Relaxed structures from a DFT study of gaseous Ta(NtBu)H2; name: (tert-butylimido)dihydridotantalum

They can include metastable forms and fragments. An ion may have rearranged or come apart. Learned potentials proposed many of the starting structures.

The neutral form of Ta(NtBu)H2 (4 C, 11 H, 1 N and 1 Ta atoms, doublet), relaxed in ωB97X-D3(BJ):
17
pbc="F F F"
Ta -0.226 -1.048 -2.687
C 0.986 1.159 0.294
C -0.054 0.031 0.304
C 0.395 -1.101 1.238
C -1.424 0.57 0.738
N -0.17 -0.496 -1.037
H 1.962 0.776 -0.04
H 1.102 1.588 1.303
H 0.674 1.96 -0.394
H 0.493 -0.735 2.273
H 1.367 -1.502 0.914
H -0.34 -1.922 1.227
H -2.176 -0.234 0.722
H -1.755 1.368 0.055
H -1.374 0.981 1.759
H -0.87 0.345 -3.643
H 1.41 -1.741 -3.024

The cation of Ta(NtBu)H2 (4 C, 11 H, 1 N and 1 Ta atoms, charge +1, singlet), relaxed in ωB97X-D3(BJ):
17
pbc="F F F"
Ta -0.342 -1.166 -2.628
C 0.978 1.11 0.166
C -0.077 0.006 0.298
C 0.392 -1.111 1.237
C -1.435 0.574 0.727
N -0.249 -0.584 -1.031
H 1.938 0.698 -0.179
H 1.137 1.578 1.149
H 0.648 1.888 -0.538
H 0.537 -0.699 2.247
H 1.349 -1.535 0.899
H -0.357 -1.916 1.302
H -2.195 -0.22 0.788
H -1.777 1.349 0.026
H -1.339 1.03 1.723
H -0.58 0.395 -3.362
H 1.372 -1.396 -2.824

The anion of Ta(NtBu)H2 (4 C, 11 H, 1 N and 1 Ta atoms, charge -1, triplet), relaxed in ωB97X-D3(BJ):
17
pbc="F F F"
Ta -0.032 -0.86 -2.775
C 1.022 1.239 0.496
C 0.003 0.096 0.315
C 0.401 -1.081 1.228
C -1.396 0.6 0.725
N -0.01 -0.326 -1.047
H 2.024 0.892 0.198
H 1.062 1.595 1.542
H 0.75 2.083 -0.159
H 0.418 -0.791 2.296
H 1.399 -1.45 0.942
H -0.314 -1.909 1.095
H -2.134 -0.207 0.586
H -1.691 1.44 0.077
H -1.424 0.933 1.78
H -1.238 -0.024 -3.978
H 1.159 -2.23 -3.32
